Relaxed structures: amorphous Hf59La35Si6 oxide

A learned potential made each cell by melting and quenching, and DFT then relaxed it at 0 K.

A cell of the glass, with its volume free (Hf21La12O64Si2), relaxed in r2SCAN+rVV10:
99
Lattice="11.1328 0 0 0 11.1328 0 0 0 11.1328" pbc="T T T"
O 4.291 8.895 0.021
O 2.046 3.594 0.082
O 8.25 9.567 0.113
Hf 9.722 10.951 0.126
Hf 9.797 5.26 0.179
La 6.003 10.596 0.33
O 6.243 1.911 0.543
O 6.553 7.001 0.544
O 3.567 0.404 0.658
O 9.264 7.174 0.696
O 0.592 0.975 0.754
O 8.427 4.004 0.834
O 3.436 6.177 0.806
Hf 1.921 10.405 1.108
O 10.917 9.796 1.238
O 0.419 5.651 1.32
Hf 0.112 7.754 1.25
Hf 4.865 7.536 1.379
O 1.998 8.415 1.543
O 4.206 3.69 1.592
Hf 2.361 4.712 1.709
O 8.828 0.736 1.751
O 5.907 9.034 2.341
La 6.372 4.304 2.432
La 8.009 7.685 2.646
La 3.905 1.623 2.925
O 6.43 0.344 2.951
Si 7.87 1.06 3.043
O 1.946 3.107 2.983
O 4.987 6.325 3.099
O 1.962 11.091 3.071
La 11.104 1.168 3.163
O 10.443 7.734 3.167
O 7.937 2.634 3.337
O 7.97 5.606 3.618
O 1.974 5.751 3.641
O 5.325 3.026 4.152
O 8.73 0.335 4.267
O 4.236 8.675 4.325
Hf 5.808 9.851 4.28
O 10.991 2.853 4.545
Hf 3.675 6.736 4.574
O 7.557 8.867 4.565
O 4.429 0.149 4.707
Hf 0.318 7.085 4.726
Hf 1.55 3.965 4.829
La 8.934 3.998 5.041
O 2.024 7.895 5.212
O 11.059 5.259 5.323
La 2.516 10.226 5.278
O 3.479 4.788 5.479
O 10.933 10.972 5.498
O 2.742 2.209 5.565
Si 9.409 0.325 5.753
Hf 4.924 2.852 6.058
O 10.545 7.822 6.327
O 9.294 1.842 6.378
O 4.413 6.881 6.469
La 8.221 7.911 6.551
O 6.163 4.233 6.75
O 5.915 9.414 6.671
O 5.95 1.316 6.799
O 8.691 5.491 6.882
O 1.463 4.07 6.994
O 8.575 10.706 6.985
O 2.265 0.084 7.465
Hf 2.046 2.167 7.501
Hf 3.257 5.364 7.461
O 3.75 3.318 7.922
La 10.786 5.325 7.981
O 1.697 6.483 8.04
Hf 5.129 7.973 8.035
Hf 6.513 10.969 7.964
Hf 7.273 4.858 8.279
Hf 9.417 1.398 8.383
O 0.175 2.198 8.36
O 6.847 6.878 8.363
La 0.131 9.017 8.36
O 3.444 8.986 8.394
O 8.538 3.241 8.641
O 9.171 8.323 8.671
O 4.273 6.252 8.959
O 5.005 0.382 9.282
O 6.436 9.198 9.277
Hf 3.141 10.796 9.253
O 10.322 10.881 9.311
O 7.681 0.795 9.417
O 2.378 1.624 9.514
O 8.711 5.81 9.703
O 6.318 3.923 9.849
O 10.966 4.259 10.073
Hf 7.91 7.78 10.113
La 2.562 7.417 10.169
O 0.237 7.513 10.323
O 1.691 9.892 10.256
Hf 0.646 2.403 10.409
La 4.291 2.828 10.49
O 9.71 1.877 10.555
Hf 7.728 2.674 10.598

A cell of the glass, with its volume free (Hf20La12O62Si2), relaxed in r2SCAN+rVV10:
96
Lattice="10.9771 0 0 0 10.9771 0 0 0 10.9771" pbc="T T T"
O 10.092 3.478 0.047
La 10.769 10.234 0.243
O 1.687 8.624 0.481
O 7.54 2.616 0.662
Hf 6.537 7.572 0.766
O 9.934 8.133 0.825
O 5.295 1.141 0.916
Hf 1.011 3.124 0.873
Hf 0.665 6.975 1.006
O 3.102 2.757 1.2
O 0.75 1.175 1.391
O 1.624 5.106 1.36
O 5.383 4.565 1.625
La 8.476 4.523 1.68
O 6.07 9.272 1.729
La 7.576 0.428 1.898
La 2.889 0.105 2.056
Hf 4.895 2.766 2.144
O 10.317 6.049 2.357
O 9.76 10.573 2.4
O 7.331 6.813 2.469
O 0.356 3.312 2.848
O 8.935 2.295 2.916
O 1.655 7.182 2.932
O 4.378 7.281 3.066
O 4.807 0.121 3.286
Hf 10.705 1.242 3.353
Hf 0.9 5.13 3.407
La 9.307 8.007 3.535
O 3.583 2.289 3.687
Hf 5.475 9.211 3.746
Si 2.968 7.652 3.778
O 1.279 10.964 3.828
O 6.04 3.143 3.887
O 3.18 9.252 4.027
O 6.995 0.931 4.098
O 8.265 4.638 4.135
O 7.511 9.437 4.126
La 6.094 5.766 4.201
Hf 7.988 2.687 4.65
O 2.407 4.627 4.608
Hf 5.071 1.43 4.949
O 9.33 0.812 5.01
O 10.87 6.101 5.019
O 0.531 2.139 5.129
O 8.185 7.018 5.2
O 2.52 7.085 5.279
O 5.396 7.849 5.322
Hf 2.41 2.764 5.358
O 0.462 8.65 5.544
O 5.519 10.459 5.634
Hf 1.923 10.213 5.686
Hf 7.637 10.725 5.733
Si 0.918 7.13 5.844
O 3.172 0.877 5.858
Hf 8.784 5.43 6.117
O 4.48 3.113 6.24
O 9.308 3.371 6.214
O 6.803 1.758 6.311
O 6.862 4.931 6.522
Hf 10.254 1.556 6.746
Hf 5.144 8.94 7.01
O 0.804 0.234 7.052
La 3.378 5.435 7.122
O 3.124 9.366 7.141
O 1.85 3.423 7.228
O 7.191 9.297 7.247
O 1.077 6.474 7.284
O 8.847 0.237 7.407
Hf 5.918 2.821 7.844
O 4.79 7.175 7.898
O 9.076 6.186 8.092
La 2.109 1.443 8.623
O 10.376 2.215 8.668
O 4.929 4.428 8.714
La 0.261 4.619 8.691
La 6.64 5.956 8.727
O 4.388 1.813 8.761
O 7.539 3.588 8.841
Hf 7.969 10.179 8.938
O 6.842 1.047 9.142
O 5.255 9.705 9.073
O 9.786 9.194 9.188
O 2.597 6.056 9.327
La 3.225 8.285 9.571
Hf 9.302 7.379 9.884
Hf 4.995 0.452 10.034
Hf 8.596 2.33 9.992
O 1.751 3.325 9.991
O 7.492 8.539 10.181
O 10.947 6.299 10.25
O 3.038 10.937 10.377
O 8.802 0.342 10.586
La 3.738 4.795 10.81
O 7.893 6.14 10.825
O 4.947 6.961 10.771

A cell of the glass, with its volume free (Hf21La12O64Si2), relaxed in r2SCAN+rVV10:
99
Lattice="11.0761 0 0 0 11.0761 0 0 0 11.0761" pbc="T T T"
La 10.126 6.349 0.019
O 9.436 3.921 0.294
O 2.406 2.258 0.372
O 7.624 1.083 0.589
La 0.009 9.948 0.572
O 10.341 1.261 0.677
O 5.245 3.057 0.932
O 5.688 8.851 0.886
Hf 5.448 6.846 1.128
O 7.561 6.946 1.119
O 3.338 7.294 1.082
Hf 3.959 9.842 1.238
La 7.279 4.204 1.31
O 4.825 0.524 1.367
La 0.533 3.335 1.37
O 8.926 9.715 1.389
O 3.116 4.506 1.659
O 1.969 10.082 1.694
O 10.026 7.492 2.121
O 5.701 5.54 2.556
Hf 2.505 6.151 2.609
Hf 8.109 8.292 2.61
La 8.678 0.724 2.723
O 0.641 5.407 2.797
La 4.033 2.36 2.945
O 7.21 10.084 3.119
O 10.188 2.54 3.224
O 1.787 2.842 3.305
O 7.381 2.957 3.336
O 3.919 9.355 3.329
O 1.427 7.807 3.607
O 0.018 11.007 3.589
Hf 1.682 9.87 3.675
O 9.049 5.409 3.95
Hf 10.636 6.683 3.881
O 6.47 7.841 3.901
O 2.576 0.563 4.151
O 3.525 6.066 4.27
Hf 5.666 9.727 4.335
O 5.422 0.696 4.365
Hf 0.675 1.754 4.424
O 9.233 8.383 4.43
Hf 8.942 3.504 4.562
La 5.987 5.674 4.927
O 4.933 3.484 4.969
O 8.33 1.351 5.238
Hf 6.24 2.07 5.575
O 10.615 3.108 5.636
O 0.3 6.637 5.839
La 2.879 7.56 5.838
Si 8.368 8.61 5.794
O 1.714 9.688 5.779
O 7.328 9.883 5.885
O 7.554 3.895 6.048
Hf 3.192 0.271 6.092
O 4.441 9.629 6.064
O 1.793 1.884 6.204
O 7.805 7.178 6.303
O 4.588 1.523 6.756
O 4.738 6.569 6.903
Hf 8.564 0.297 7.046
O 10.535 0.659 6.996
O 9.306 9.094 7.091
La 3.448 3.537 7.34
O 1.073 4.538 7.303
Si 0.485 6.033 7.349
O 7.132 1.663 7.447
Hf 0.167 2.599 7.486
O 5.602 4.212 7.947
O 1.649 7.052 7.997
La 0.486 9.682 7.989
O 2.679 10.888 7.999
Hf 7.504 3.612 8.143
O 10.222 6.158 8.244
Hf 8.463 7.246 8.255
La 4.724 9.538 8.491
O 9.522 2.928 8.554
O 1.679 2.488 8.767
Hf 5.415 6.116 8.781
O 7.586 5.555 8.857
O 6.632 7.97 8.856
O 8.844 0.227 9.151
O 3.434 5.092 9.31
O 4.117 7.585 9.539
O 4.234 2.237 9.646
O 6.043 10.972 9.566
O 0.677 0.001 9.759
Hf 2.433 0.951 9.827
O 9.284 8.2 9.816
O 7.17 2.853 10.011
Hf 2.317 6.838 10.077
Hf 9.057 1.887 10.378
O 0.875 8.146 10.365
O 3.453 10.344 10.437
La 7.594 9.615 10.577
Hf 5.767 1.429 10.798
O 5.475 5.438 10.823
Hf 3.705 3.839 10.919
O 1.207 5.418 10.975

A cell of the glass, with its volume free (Hf20La12O62Si2), relaxed in r2SCAN+rVV10:
96
Lattice="10.9232 0 0 0 10.9232 0 0 0 10.9232" pbc="T T T"
O 10.851 6.069 0.038
La 9.588 4.076 0.05
O 3.47 4.204 0.115
O 9.068 0.056 0.417
Hf 4.734 10.57 0.391
O 2.945 0.459 0.658
O 5.806 2.976 0.666
O 5.689 6.438 0.949
O 2.44 6.668 1.12
O 9.298 8.317 1.217
Hf 4.959 4.709 1.397
O 0.156 1.305 1.503
Hf 7.84 9.64 1.52
O 6.384 0.381 1.585
Si 9.5 1.056 1.627
La 2.27 2.425 1.695
O 8.602 2.399 1.68
La 2.074 9.154 1.855
O 4.518 9.573 2.343
Hf 6.602 2.175 2.447
O 0.912 4.485 2.485
O 9.001 0.027 2.832
O 6.49 4.265 2.781
O 3.835 5.03 3.044
Hf 1.95 6.157 3.032
O 0.588 7.631 3.08
O 7.329 8.565 3.079
O 2.489 0.173 3.325
La 5.474 7.256 3.306
O 4.744 1.843 3.36
O 9.492 4.965 3.812
La 9.343 7.46 3.821
Hf 4.535 10.787 3.941
O 1.967 2.731 4.032
O 3.153 7.653 3.95
O 7.759 2.222 4.24
Hf 0.204 3.898 4.371
O 10.563 1.949 4.509
Hf 7.641 4.404 4.489
O 6.396 0.223 4.836
Hf 9.141 0.541 4.811
O 7.241 6.343 4.82
Hf 1.524 0.905 4.906
O 1.5 5.433 5.02
O 5.169 8.886 4.999
La 3.784 3.68 5.232
O 0.052 10.515 5.187
O 8.668 9.454 5.43
O 5.969 3.718 5.553
O 3.235 10.497 5.665
Hf 3.382 8.3 5.91
Hf 6.775 9.383 6.099
Hf 6.662 1.88 6.257
O 8.406 3.876 6.27
O 9.86 6.866 6.386
O 2.3 1.867 6.485
O 0.199 3.939 6.525
O 4.095 6.449 6.502
O 1.558 7.833 6.461
O 8.668 1.093 6.678
O 4.747 1.8 6.877
Hf 0.645 6.028 6.915
La 10.531 9.198 7.064
O 6.412 10.822 7.344
La 7.865 5.953 7.503
O 6.809 8.046 7.543
Hf 3.613 0.32 7.72
O 3.49 4.194 7.664
Hf 9.317 2.837 7.79
O 3.9 9.078 7.826
Si 4.086 5.695 7.936
O 0.122 1.758 8.04
Hf 1.607 3.055 8.034
O 7.108 2.501 8.196
O 1.716 10.271 8.286
O 1.307 5.035 8.554
O 5.567 5.421 8.576
O 9.348 4.586 8.741
O 0.523 7.503 8.706
O 2.82 1.781 9.009
O 3.282 6.576 9.101
O 9.621 9.657 9.118
Hf 2.306 8.548 9.185
La 7.668 0.265 9.272
La 5.014 2.922 9.267
O 5.036 0.51 9.508
O 9.221 2.064 9.731
O 8.296 7.009 9.691
La 5.805 7.611 9.765
La 0.403 0.517 10.016
Hf 9.989 7.834 10.293
Hf 1.776 5.368 10.526
O 0.954 3.457 10.569
O 3.785 8.928 10.603
O 0.987 9.114 10.704
O 6.63 9.455 10.829

A cell of the glass, with its volume free (Hf20La12O62Si2), relaxed in r2SCAN+rVV10:
96
Lattice="10.986 0 0 0 10.986 0 0 0 10.986" pbc="T T T"
La 2.178 10.051 0.209
La 2.078 5.774 0.255
O 6.631 2.454 0.641
O 1.244 3.259 0.645
Hf 10.25 3.808 0.987
O 5.921 5.847 1.077
Hf 5.091 7.74 1.146
Hf 10.275 7.757 1.057
O 9.638 1.679 1.176
O 10.812 5.76 1.281
O 7.423 10.896 1.363
La 4.877 3.637 1.732
O 8.377 4.001 1.726
O 1.369 7.986 1.704
O 4.148 9.886 1.695
O 10.014 9.866 1.872
O 1.588 0.583 2.303
Hf 7.811 1.965 2.33
O 2.805 4.566 2.255
Hf 1.884 2.812 2.644
O 9.011 7.704 2.571
O 6.407 8.24 2.624
Hf 10.603 0.574 2.839
Hf 8.028 9.505 2.815
O 3.629 1.925 2.907
O 3.691 7.274 2.894
O 10.85 2.76 2.982
Si 2.156 7.83 3.118
O 6.033 1.936 3.174
La 7.794 5.817 3.211
Hf 3.535 10.962 3.325
O 8.642 0.483 3.558
O 5.317 4.532 3.862
O 2.306 9.273 3.889
O 1.365 6.842 4.147
O 8.004 3.212 4.222
O 9.72 5.579 4.497
O 5.193 10.573 4.473
O 1.971 3.355 4.591
O 10.984 0.282 4.741
O 7.636 9.201 4.744
Hf 6.121 3.044 4.849
La 3.203 5.443 4.831
La 5.573 8.189 5.013
O 10.466 8.795 5.09
La 10.349 3.393 5.197
O 2.64 0.362 5.268
O 6.929 6.215 5.328
Hf 10.755 6.846 5.61
Hf 1.18 9.886 5.641
O 4.788 1.691 5.862
Si 5.445 0.189 6.009
La 8.988 10.353 6.117
Hf 2.763 2.229 6.152
O 4.086 7.044 6.342
O 6.944 0.77 6.42
O 3.821 4.008 6.513
O 0.884 2.247 6.633
O 0.534 5.17 6.589
O 9.387 1.684 6.666
O 6.529 3.712 6.755
O 1.201 8.076 6.768
O 5.002 9.952 6.963
Hf 7.419 5.772 7.141
O 9.385 6.572 7.27
O 0.381 10.581 7.411
Hf 7.762 2.272 7.736
O 6.793 7.666 7.74
O 8.709 4.173 7.815
Hf 10.905 1.522 8.161
O 3.247 2.127 8.188
Hf 4.758 3.695 8.264
Hf 10.573 5.091 8.404
La 4.221 7.997 8.401
O 9.425 9.198 8.424
Hf 0.444 8.615 8.594
O 5.966 5.334 8.685
O 0.647 3.396 8.911
O 6.15 2.433 9.027
O 2.333 9.226 9.043
O 9.115 1.766 9.182
O 0.575 6.615 9.31
Hf 7.649 8.575 9.283
O 7.378 10.548 9.386
O 0.858 0.865 9.883
Hf 2.279 2.417 9.966
O 3.613 4.09 10.003
O 9.58 4.526 10.26
La 7.304 4.476 10.484
O 5.874 8.618 10.453
O 0.082 9.09 10.602
La 9.396 10.916 10.636
La 5.731 0.378 10.782
O 8.693 7.69 10.751
O 3.527 7.426 10.861
O 3.487 1.215 10.968

A cell of the glass, with its volume free (Hf20La12O62Si2), relaxed in r2SCAN+rVV10:
96
Lattice="11.088 0 0 0 11.088 0 0 0 11.088" pbc="T T T"
Hf 6.346 9.048 0.05
O 9.658 2.578 0.051
O 8.092 5.081 0.064
Hf 10.362 9.381 0.289
La 8.026 0.913 0.472
Hf 0.292 1.745 0.697
O 5.008 5.403 0.657
La 3.197 10.305 0.677
O 2.909 7.364 0.759
O 6.431 2.859 1.067
O 8.139 9.374 1.076
La 10.157 5.057 1.298
O 10.179 0.215 1.35
O 3.337 3.224 1.405
Hf 3.163 5.331 1.385
O 4.612 0.927 1.504
Hf 6.755 4.809 1.481
O 9.697 7.511 1.666
O 5.222 9.274 1.66
O 0.836 9.184 1.789
O 0.579 3.255 1.95
O 1.694 0.861 2.078
O 1.189 5.975 2.261
Si 8.422 8.276 2.297
O 7.051 7.395 2.508
Hf 2.088 7.859 2.513
O 7.23 0.637 2.634
O 8.392 4.642 2.733
Hf 5.634 1.933 2.838
Hf 2.328 2.58 3.03
O 4.005 6.614 2.978
O 5.773 4.166 3.334
O 2.903 4.548 3.358
Hf 5.255 8.249 3.381
La 0.127 10.714 3.403
O 3.336 9.121 3.557
O 8.932 9.232 3.551
O 3.956 2.044 4.182
Hf 1.141 5.465 4.253
O 1.222 7.505 4.37
O 9.523 0.907 4.533
Hf 7.694 10.885 4.467
O 1.167 3.263 4.638
Hf 4.435 5.199 4.575
O 6.349 9.314 4.716
O 6.387 1.309 4.901
La 8.189 4.647 4.942
O 10.391 5.454 4.963
O 5.132 7.006 5.168
O 7.892 6.778 5.483
O 0.855 10.66 5.579
La 9.904 7.947 5.68
O 2.622 5.284 5.751
O 5.435 4.02 5.961
La 2.693 8.762 5.992
O 8.767 10.178 6.098
Hf 4.842 1.715 6.191
Hf 10.279 0.503 6.396
Hf 1.698 3.569 6.568
Hf 6.49 7.929 6.606
O 4.034 11.07 6.767
O 0.669 7.819 6.947
O 0.28 2.138 7.07
O 3.141 2.483 7.137
O 6.533 9.925 7.41
O 4.622 8.276 7.515
O 8.388 8.208 7.734
O 5.872 2.132 7.844
Hf 6.238 4.149 7.789
O 8.271 4.283 7.845
O 6.318 6.241 7.792
O 8.915 1.131 7.852
O 10.659 10.176 7.89
O 1.066 4.496 8.197
O 2.502 9.505 8.236
La 1.871 0.62 8.345
Hf 8.384 10.268 8.3
Hf 4.817 10.141 8.462
Hf 0.749 8.616 8.771
La 10.022 3.052 8.858
O 4.964 4.395 9.231
O 1.79 6.866 9.205
La 8.487 6.424 9.265
La 4.374 6.699 9.535
Si 1.235 5.39 9.562
O 3.802 0.5 9.706
O 6.658 10.585 9.85
O 1.091 2.015 10.029
O 10.287 7.979 9.959
O 10.78 5.235 10.092
O 9.229 10.523 10.129
O 4.521 9.027 10.178
O 6.649 7.349 10.323
O 0.961 10.044 10.401
La 4.369 2.625 10.561
O 2.371 4.823 10.592
